Relaxed surfaces of ZrNb3Fe8 (P-4m2)

Miller indices refer to the conventional cell with roughly a = 4.9 Å, c = 7.0 Å. A slab's termination, or an adsorbate's site, needn't be the most stable one. Unless it was free, the lattice is the bulk crystal's, which may come from another functional.

A (001) slab (16 Fe, 6 Nb and 2 Zr atoms, net moment 35 μB), relaxed in r2SCAN with the first 9 atoms held:
24
Lattice="4.9099 0 0 0 4.9099 0 0 0 28.0527" pbc="T T F"
Fe 0 1.231 11.851
Fe 0 3.679 11.851
Nb 2.455 0 12.632
Fe 1.236 2.455 13.589
Fe 3.674 2.455 13.589
Zr 0 0 14.463
Fe 2.455 1.236 15.338
Fe 2.455 3.674 15.338
Nb 0 2.455 16.295
Zr 0 0 7.641
Fe 2.455 1.244 8.421
Fe 2.455 3.666 8.421
Nb 0 2.455 9.371
Fe 1.228 0 10.124
Fe 3.682 0 10.124
Nb 2.455 2.455 10.992
Fe 1.227 0 17.077
Fe 3.683 0 17.077
Nb 2.455 2.455 17.89
Fe 0 1.221 18.852
Fe 0 3.689 18.852
Nb 2.455 0 19.572
Fe 1.28 2.455 20.476
Fe 3.63 2.455 20.476

A (001) slab (32 Fe, 12 Nb and 4 Zr atoms, net moment 70.8 μB), relaxed in r2SCAN with the first 22 atoms held:
48
Lattice="4.9099 0 0 0 9.8198 0 0 0 28.9269" pbc="T T F"
Fe 1.231 0 11.851
Fe 3.679 0 11.851
Fe 1.231 4.91 11.851
Fe 3.679 4.91 11.851
Nb 0 2.455 12.632
Nb 0 7.365 12.632
Fe 2.455 1.236 13.589
Fe 2.455 3.674 13.589
Fe 2.455 6.146 13.589
Fe 2.455 8.584 13.589
Zr 0 0 14.463
Zr 0 4.91 14.463
Fe 1.236 2.455 15.338
Fe 3.674 2.455 15.338
Fe 1.236 7.365 15.338
Fe 3.674 7.365 15.338
Nb 2.455 0 16.295
Nb 2.455 4.91 16.295
Fe 0 1.231 17.075
Fe 0 3.679 17.075
Fe 0 6.141 17.075
Fe 0 8.588 17.075
Zr 0 0 7.669
Fe 1.251 2.435 8.418
Fe 3.659 2.435 8.418
Fe 1.251 7.385 8.418
Fe 3.659 7.385 8.418
Nb 2.455 4.91 9.338
Nb 2.455 0 9.378
Fe 0 1.242 10.128
Fe 0 3.706 10.077
Fe 0 6.113 10.077
Fe 0 8.577 10.128
Nb 2.455 2.462 10.993
Nb 2.455 7.357 10.993
Nb 2.455 2.457 17.915
Nb 2.455 7.363 17.915
Fe 1.221 4.91 18.805
Fe 3.689 4.91 18.805
Fe 1.226 0 18.852
Fe 3.684 0 18.852
Nb 0 2.407 19.561
Nb 0 7.413 19.561
Fe 2.455 1.274 20.502
Fe 2.455 3.67 20.491
Fe 2.455 6.15 20.491
Fe 2.455 8.545 20.502
Zr 0 4.91 21.292

A (100) slab (24 Fe, 9 Nb and 3 Zr atoms, net moment 51.6 μB), relaxed in r2SCAN with the first 12 atoms held:
36
Lattice="4.9099 0 0 0 6.9635 0 0 0 28.4983" pbc="T T F"
Fe 0 2.612 12.41
Fe 2.455 6.089 12.414
Fe 1.236 0.874 13.633
Fe 3.674 0.874 13.633
Nb 2.455 3.482 13.633
Nb 0 5.132 13.633
Fe 0 2.612 14.857
Fe 2.455 6.089 14.852
Zr 0 0 16.088
Nb 2.455 1.832 16.088
Fe 1.231 4.351 16.088
Fe 3.679 4.351 16.088
Fe 0 2.893 7.571
Fe 2.455 5.763 7.582
Fe 1.231 0.857 8.667
Fe 3.679 0.857 8.667
Nb 2.455 3.404 8.803
Nb 0 5.212 8.793
Fe 0 2.589 9.931
Fe 2.455 6.102 9.922
Zr 0 0.009 11.195
Nb 2.455 1.819 11.201
Fe 1.23 4.347 11.177
Fe 3.68 4.347 11.177
Fe 0 2.61 17.308
Fe 2.455 6.103 17.318
Fe 1.225 0.87 18.536
Fe 3.685 0.87 18.536
Nb 2.455 3.515 18.499
Nb 0 5.148 18.559
Fe 0 2.587 19.81
Fe 2.455 6.142 19.813
Nb 2.455 1.885 20.732
Fe 1.221 4.363 20.894
Fe 3.689 4.363 20.894
Zr 0 0.023 21.021

A (101) slab (24 Fe, 9 Nb and 3 Zr atoms, net moment 53.4 μB), relaxed in r2SCAN with the first 12 atoms held:
36
Lattice="4.9099 0 0 0 8.5204 0 0 0 25.537" pbc="T T F"
Zr 0 2.862 11.513
Nb 2.455 7.122 11.513
Fe 2.455 1.435 12.019
Fe 0 5.706 12.012
Nb 0 8.47 12.464
Nb 2.455 4.359 12.568
Fe 2.455 0.03 14.012
Fe 1.236 2.162 14.023
Fe 3.674 2.162 14.023
Fe 0 4.287 14.024
Fe 1.231 6.418 14.02
Fe 3.679 6.418 14.02
Zr 0 5.701 7.556
Nb 2.455 1.418 7.742
Fe 0 0.039 7.93
Fe 2.455 4.219 7.971
Nb 0 2.788 8.525
Nb 2.455 7.167 8.646
Fe 1.223 0.725 10.023
Fe 3.687 0.725 10.023
Fe 2.455 2.866 10.015
Fe 1.229 4.989 9.991
Fe 3.681 4.989 9.991
Fe 0 7.117 9.991
Zr 0 0.037 15.505
Nb 2.455 4.283 15.516
Fe 0 2.879 16.019
Fe 2.455 7.124 16.015
Nb 2.455 1.515 16.65
Nb 0 5.658 16.589
Fe 2.455 5.696 17.946
Fe 0 1.444 17.978
Fe 1.24 3.595 17.976
Fe 3.67 3.595 17.976
Fe 1.218 7.846 17.962
Fe 3.691 7.846 17.962

A (102) slab (32 Fe, 12 Nb and 4 Zr atoms, net moment 70.3 μB), relaxed in r2SCAN with the first 18 atoms held:
48
Lattice="4.9099 0 0 0 12.0382 0 0 0 25.6579" pbc="T T F"
Fe 1.236 10.564 11.061
Fe 3.674 10.564 11.061
Nb 0 4.994 11.694
Fe 0 0.529 11.771
Fe 2.455 6.542 11.77
Zr 0 8.056 11.768
Fe 1.231 2.54 12.478
Fe 3.679 2.54 12.478
Nb 2.455 0.034 13.188
Fe 2.455 4.553 13.18
Fe 0 10.571 13.187
Nb 2.455 9.116 13.262
Fe 1.236 6.559 13.901
Fe 3.674 6.559 13.901
Nb 0 0.989 14.534
Fe 2.455 2.537 14.61
Zr 0 4.051 14.608
Fe 0 8.562 14.611
Fe 0 6.596 7.438
Fe 2.455 0.538 7.6
Nb 2.455 5.127 7.744
Nb 2.455 7.991 7.714
Fe 1.262 2.551 8.249
Fe 3.648 2.551 8.249
Zr 0 0.013 8.865
Fe 0 4.553 8.893
Nb 0 8.922 8.945
Fe 2.455 10.525 8.865
Fe 1.22 6.536 9.67
Fe 3.69 6.536 9.67
Fe 0 2.535 10.343
Fe 2.455 8.56 10.342
Nb 2.455 1.082 10.402
Nb 2.455 4.053 10.388
Fe 1.229 10.592 15.32
Fe 3.68 10.592 15.32
Fe 0 6.524 16.011
Nb 2.455 8.045 15.972
Fe 2.455 0.548 16.064
Nb 2.455 5.013 16.227
Fe 1.197 2.548 16.708
Fe 3.713 2.548 16.708
Nb 0 9.058 17.204
Zr 0 0.085 17.476
Fe 0 4.546 17.472
Fe 2.455 10.436 17.451
Fe 1.251 6.707 18.005
Fe 3.659 6.707 18.005

A (201) slab (40 Fe, 15 Nb and 5 Zr atoms, net moment 86 μB), relaxed in r2SCAN with the first 24 atoms held:
60
Lattice="4.9099 0 0 0 14.7671 0 0 0 26.8263" pbc="T T F"
Fe 0 1.24 11.229
Fe 0 8.621 11.236
Zr 0 13.135 11.522
Fe 1.236 6.576 11.812
Fe 3.674 6.576 11.812
Nb 2.455 0.095 12.131
Fe 2.455 4.521 12.38
Fe 2.455 11.899 12.396
Nb 2.455 9.035 12.679
Fe 1.231 2.471 12.968
Fe 3.679 2.471 12.968
Nb 0 10.591 13.228
Fe 0 7.808 13.544
Fe 0 0.422 13.551
Zr 0 4.935 13.837
Fe 1.236 13.143 14.127
Fe 3.674 13.143 14.127
Nb 2.455 6.662 14.446
Fe 2.455 3.699 14.712
Fe 2.455 11.089 14.696
Nb 2.455 0.835 14.994
Fe 1.231 9.039 15.284
Fe 3.679 9.039 15.284
Nb 0 2.391 15.543
Nb 2.455 1.476 7.83
Fe 2.455 13.252 7.774
Nb 2.455 10.691 8.274
Fe 1.22 4.005 8.421
Fe 3.69 4.005 8.421
Nb 0 12.322 8.657
Fe 0 9.518 8.836
Fe 0 2 8.939
Zr 0 6.612 9.149
Fe 1.216 14.726 9.477
Fe 3.694 14.726 9.477
Nb 2.455 8.319 9.934
Fe 2.455 5.371 10.031
Fe 2.455 12.734 10.1
Nb 2.455 2.475 10.406
Fe 1.224 10.679 10.672
Fe 3.686 10.679 10.672
Nb 0 4.055 10.906
Fe 0 6.985 15.857
Fe 0 14.376 15.863
Zr 0 11.533 16.124
Fe 1.229 4.932 16.486
Fe 3.681 4.932 16.486
Nb 2.455 13.284 16.922
Fe 2.455 2.881 17.02
Fe 2.455 10.259 17.031
Nb 2.455 7.309 17.227
Fe 1.214 0.888 17.561
Fe 3.695 0.888 17.561
Nb 0 9.011 17.795
Fe 0 6.412 18.19
Fe 0 13.515 18.169
Zr 0 3.331 18.375
Fe 1.201 11.42 18.719
Fe 3.709 11.42 18.719
Fe 2.455 9.144 19.109

A (211) slab (40 Fe, 15 Nb and 5 Zr atoms, net moment 87.2 μB), relaxed in r2SCAN with the first 22 atoms held:
60
Lattice="8.5204 0 0 -2.8617 9.4082 0 0 0 24.7174" pbc="T T F"
Fe 0.002 2.552 10.935
Fe -1.425 7.267 10.928
Nb 4.194 1.321 11.688
Nb 2.912 5.936 11.743
Fe 7.118 0.852 11.975
Fe 2.135 3.198 11.974
Fe 6.391 3.198 11.969
Fe 5.676 5.55 11.979
Fe 0.7 7.911 11.983
Fe 4.964 7.906 11.981
Nb 1.431 0.421 12.239
Zr 0 5.125 12.239
Fe 4.266 3.844 13.023
Fe 2.832 8.537 13.029
Nb 0.082 2.513 13.837
Nb -1.497 7.306 13.782
Fe 2.847 2.127 14.073
Fe 2.135 4.483 14.075
Fe 6.391 4.488 14.078
Fe 1.427 6.838 14.069
Fe 0.7 9.183 14.063
Fe 4.964 9.183 14.068
Nb 1.295 8.103 7.714
Fe 2.125 0.588 7.775
Fe 6.364 0.606 7.832
Nb 2.927 3.44 7.797
Fe 4.99 5.34 7.819
Fe 0.637 5.376 7.803
Fe 4.254 7.696 7.811
Fe 5.668 3.01 7.851
Zr -0.015 2.54 8.034
Nb -1.457 7.272 8.168
Fe 4.249 1.271 8.795
Fe 2.815 5.98 8.79
Nb 7.044 4.74 9.626
Nb -2.791 9.356 9.654
Fe 2.116 1.91 9.876
Fe 6.391 1.923 9.877
Fe 1.403 4.27 9.87
Fe 0.696 6.617 9.894
Fe 4.937 6.61 9.884
Fe -0.026 8.979 9.906
Nb 4.267 3.842 10.199
Zr 2.844 8.552 10.187
Zr 5.697 1.708 14.312
Nb 4.278 6.4 14.297
Fe 1.438 0.401 15.152
Fe -0.007 5.132 15.158
Nb 4.247 3.905 15.874
Nb 2.918 8.48 15.853
Fe 6.355 5.786 16.124
Fe 5.667 8.079 16.135
Fe 3.568 1.09 16.171
Fe 7.809 1.078 16.17
Nb 1.394 2.967 16.242
Fe 7.106 3.384 16.161
Fe 2.156 5.746 16.17
Zr -0.011 7.685 16.456
Fe 5.658 1.676 17.118
Fe 4.216 6.395 17.112

A (103) slab (40 Fe, 15 Nb and 5 Zr atoms, net moment 86.6 μB), relaxed in r2SCAN with the first 18 atoms held:
60
Lattice="4.9099 0 0 0 16.2927 0 0 0 25.5017" pbc="T T F"
Nb 2.455 2.245 10.917
Zr 0 10.391 10.917
Fe 2.455 6.696 11.697
Fe 0 14.833 11.706
Nb 0 2.95 12.409
Nb 2.455 11.174 12.573
Fe 1.231 0.397 12.753
Fe 3.679 0.397 12.753
Fe 2.455 4.461 12.753
Fe 1.236 8.545 12.757
Fe 3.674 8.545 12.757
Fe 0 12.621 12.752
Zr 0 5.952 13.016
Nb 2.455 14.099 13.016
Fe 2.455 2.257 13.795
Fe 0 10.394 13.805
Nb 0 14.804 14.507
Nb 2.455 6.735 14.672
Fe 2.455 15.601 7.601
Nb 0 11.843 8.412
Nb 2.455 3.741 8.522
Fe 0 5.269 8.505
Fe 2.455 13.378 8.529
Fe 1.261 1.159 8.584
Fe 3.649 1.159 8.584
Fe 1.223 9.242 8.569
Fe 3.687 9.242 8.569
Zr 0 14.891 8.762
Nb 2.455 6.678 8.953
Fe 2.455 11.137 9.532
Fe 0 3.011 9.556
Nb 0 7.385 10.351
Nb 2.455 15.631 10.468
Fe 1.237 13.004 10.641
Fe 3.673 13.004 10.641
Fe 0 0.776 10.653
Fe 1.223 4.841 10.661
Fe 3.687 4.841 10.661
Fe 2.455 8.922 10.652
Fe 2.455 0.012 14.843
Fe 1.229 4.097 14.858
Fe 3.681 4.097 14.858
Fe 0 8.156 14.858
Fe 1.23 12.255 14.867
Fe 3.679 12.255 14.867
Zr 0 1.506 15.078
Nb 2.455 9.642 15.081
Fe 2.455 14.097 15.938
Fe 0 5.947 15.98
Nb 0 10.388 16.473
Nb 2.455 2.266 16.713
Fe 1.245 7.845 16.944
Fe 3.665 7.845 16.944
Fe 1.202 15.971 16.902
Fe 3.707 15.971 16.902
Fe 0 3.726 16.985
Nb 2.455 5.262 17.022
Fe 2.455 11.729 16.964
Zr 0 13.362 17.235
Fe 0 1.546 17.911

A (111) slab (64 Fe, 24 Nb and 8 Zr atoms, net moment 139.2 μB), relaxed in r2SCAN with the first 34 atoms held:
96
Lattice="8.5204 0 0 2.8617 12.6821 0 0 0 27.4282" pbc="T T F"
Fe 2.859 2.22 11.725
Fe 5.706 5.394 11.73
Fe 8.55 8.561 11.725
Fe 2.877 11.735 11.73
Nb 8.47 5.68 12.08
Nb 5.641 12.021 12.08
Fe 0.727 1.278 12.506
Fe 4.991 1.283 12.505
Fe 2.162 7.624 12.505
Fe 6.418 7.619 12.506
Nb 7.122 3.178 12.897
Nb 4.293 9.519 12.897
Fe 7.116 0.327 13.288
Fe 1.435 3.498 13.289
Fe 4.287 6.668 13.288
Fe 7.126 9.839 13.289
Nb 4.359 3.846 13.714
Nb 10.05 10.187 13.714
Fe 2.162 5.71 14.069
Fe 6.418 5.712 14.064
Fe 3.589 12.053 14.064
Fe 7.853 12.051 14.069
Zr 2.862 1.277 14.45
Zr 8.553 7.618 14.45
Fe 5.706 1.593 14.837
Fe 8.55 4.759 14.832
Fe 2.877 7.934 14.837
Fe 5.721 11.1 14.832
Nb 8.47 1.879 15.187
Nb 5.641 8.22 15.187
Fe 2.162 3.822 15.612
Fe 6.418 3.817 15.613
Fe 3.589 10.158 15.613
Fe 7.853 10.163 15.612
Nb 4.613 11.513 7.819
Fe 3.53 0.872 7.92
Fe 7.86 0.647 7.999
Fe 5.039 6.96 7.959
Fe 9.06 7.197 7.98
Zr 5.73 2.597 8.226
Zr 2.897 8.885 8.255
Fe 8.59 2.825 8.645
Fe 2.87 6.029 8.63
Fe 5.751 9.144 8.631
Fe 8.566 12.377 8.61
Nb 2.807 3.121 9.119
Nb 8.479 9.465 9.158
Fe 10.694 11.417 9.346
Fe 4.935 5.061 9.396
Fe 9.228 5.1 9.377
Fe 6.448 11.422 9.391
Nb 1.399 0.642 9.839
Nb 7.057 6.892 9.773
Fe 7.102 4.131 10.14
Fe 4.301 0.958 10.172
Fe 9.974 7.29 10.165
Fe 4.298 10.449 10.198
Nb 7.141 1.317 10.608
Nb 4.333 7.638 10.628
Fe 2.175 9.508 10.947
Fe 4.991 3.172 10.954
Fe 9.224 3.189 10.959
Fe 6.404 9.504 10.966
Zr 2.858 5.085 11.376
Zr 8.562 11.435 11.36
Nb 4.279 5.71 15.989
Nb 9.989 12.07 15.957
Fe 4.294 2.867 16.378
Fe 7.107 6.044 16.414
Fe 9.975 9.223 16.371
Fe 4.323 12.364 16.399
Nb 4.365 0.016 16.792
Nb 1.526 6.361 16.758
Fe 2.18 1.886 17.122
Fe 6.447 1.91 17.165
Fe 3.585 8.245 17.155
Fe 7.847 8.24 17.195
Zr 8.559 3.83 17.548
Zr 5.789 10.108 17.668
Fe 8.572 0.954 17.974
Fe 2.892 4.119 18.011
Fe 5.666 7.282 17.965
Fe 8.616 10.501 17.969
Nb 5.593 4.429 18.209
Nb 2.816 10.817 18.188
Fe 6.461 0.012 18.701
Fe 3.56 6.334 18.71
Fe 7.822 6.317 18.738
Fe 5.085 12.632 18.703
Nb 9.955 8.149 18.885
Nb 4.38 1.816 18.977
Fe 7.182 2.36 19.43
Fe 1.425 5.426 19.41
Fe 3.995 8.699 19.45
Fe 7.204 11.809 19.451
Nb 1.776 2.362 19.558

A (113) slab (48 Fe, 18 Nb and 6 Zr atoms, net moment 103.7 μB), relaxed in r2SCAN with the first 27 atoms held:
72
Lattice="6.9436 0 0 3.4718 12.5288 0 0 0 26.7436" pbc="T T F"
Nb 5.208 6.331 11.359
Fe 0.862 1.215 11.525
Fe 2.601 7.484 11.527
Nb 6.944 8.692 11.766
Fe 4.334 3.64 12.007
Fe 9.545 9.899 12.005
Nb 5.208 11.052 12.173
Fe 7.814 6.046 12.489
Fe 9.554 12.31 12.483
Zr 3.472 0.984 12.731
Fe 6.082 2.187 12.979
Fe 4.343 8.451 12.973
Nb 1.736 3.445 13.289
Fe 6.073 4.598 13.457
Fe 7.806 10.857 13.455
Nb 3.472 5.805 13.696
Fe 0.862 0.753 13.937
Fe 6.073 7.013 13.935
Nb 8.68 8.166 14.103
Fe 4.343 3.16 14.418
Fe 6.082 9.424 14.413
Zr 3.472 10.627 14.661
Fe 7.814 5.565 14.903
Fe 6.082 11.829 14.908
Nb 5.208 0.559 15.218
Fe 2.601 1.712 15.386
Fe 4.334 7.971 15.384
Fe 6.172 0.665 7.774
Nb 5.464 12.238 7.758
Nb 3.656 1.821 8.009
Fe 6.097 3.09 8.213
Fe 4.104 9.667 8.279
Nb 1.833 4.027 8.517
Fe 6.162 5.535 8.629
Fe 7.922 11.774 8.669
Zr 3.467 6.76 8.846
Fe 0.911 1.689 9.076
Fe 6.054 7.952 9.143
Fe 4.342 4.151 9.52
Nb 8.602 9.197 9.527
Fe 6.078 10.365 9.564
Nb 3.467 11.612 9.866
Fe 7.839 6.523 9.995
Fe 2.624 0.245 10.138
Nb 5.19 1.444 10.297
Fe 4.328 8.919 10.526
Fe 2.625 2.667 10.58
Zr 6.924 3.881 10.824
Fe 2.637 5.09 11.039
Fe 7.812 11.34 11.058
Nb 6.916 2.903 15.577
Fe 2.594 4.122 15.864
Fe 7.824 10.382 15.888
Nb 5.215 5.28 16.026
Fe 0.862 0.27 16.367
Fe 2.628 6.525 16.361
Zr 7.027 7.698 16.671
Fe 4.32 2.701 16.838
Fe 2.611 8.963 16.867
Nb 5.176 10.179 17.048
Fe 7.762 5.019 17.306
Fe 9.559 11.36 17.375
Nb 3.534 0.053 17.479
Fe 6.069 1.223 17.829
Nb 1.661 2.414 17.85
Fe 4.416 7.509 17.759
Fe 6.019 3.629 18.243
Fe 7.556 10.081 18.242
Zr 3.392 4.923 18.476
Fe 6.002 5.986 18.658
Fe 4.645 12.323 18.69
Fe 4.029 2.145 19.122

A (210) slab (40 Fe, 15 Nb and 5 Zr atoms, net moment 88 μB), relaxed in r2SCAN with the first 22 atoms held:
60
Lattice="6.9635 0 0 0 10.9789 0 0 0 25.9768" pbc="T T F"
Fe 6.089 0.553 11.346
Nb 5.132 3.294 11.339
Fe 6.089 6.035 11.331
Zr 0 8.783 11.339
Fe 0.874 2.188 11.892
Fe 4.351 7.682 11.889
Nb 3.482 1.098 12.437
Fe 2.612 3.841 12.433
Nb 1.832 6.587 12.437
Fe 2.612 9.334 12.44
Fe 0.874 0.008 12.982
Fe 4.351 5.493 12.984
Fe 6.089 1.643 13.527
Zr 0 4.392 13.535
Fe 6.089 7.14 13.542
Nb 5.132 9.881 13.535
Fe 4.351 3.29 14.085
Fe 0.874 8.775 14.087
Nb 1.832 2.196 14.632
Fe 2.612 4.942 14.636
Nb 3.482 7.685 14.632
Fe 2.612 10.428 14.629
Fe 0.995 10.937 7.577
Fe 2.576 1.656 8.048
Fe 2.823 7.196 8.096
Nb 3.416 9.937 8.261
Nb 1.815 4.473 8.357
Fe 4.29 3.361 8.644
Fe 0.866 8.77 8.58
Zr 6.888 2.177 9.059
Fe 6.058 4.969 9.139
Fe 6.1 10.388 9.107
Nb 5.174 7.655 9.231
Fe 4.345 1.084 9.666
Fe 0.879 6.591 9.659
Fe 2.59 2.732 10.24
Fe 2.599 8.232 10.248
Nb 1.761 0.019 10.281
Nb 3.509 5.49 10.283
Fe 0.85 4.391 10.79
Fe 4.353 9.88 10.798
Fe 4.326 1.096 15.17
Fe 0.868 6.589 15.192
Fe 6.077 2.756 15.742
Nb 5.123 5.492 15.713
Fe 6.093 8.215 15.749
Zr 0.015 10.973 15.728
Fe 0.846 4.402 16.317
Fe 4.351 9.876 16.339
Nb 1.845 8.731 16.701
Nb 3.358 3.357 16.816
Fe 2.611 6.083 16.833
Fe 2.58 0.558 16.854
Fe 0.837 2.197 17.377
Fe 4.375 7.666 17.379
Nb 5.019 1.293 17.644
Fe 6.247 9.368 17.837
Fe 5.973 3.837 17.904
Zr 0.007 6.534 17.913
Fe 4.335 5.444 18.372
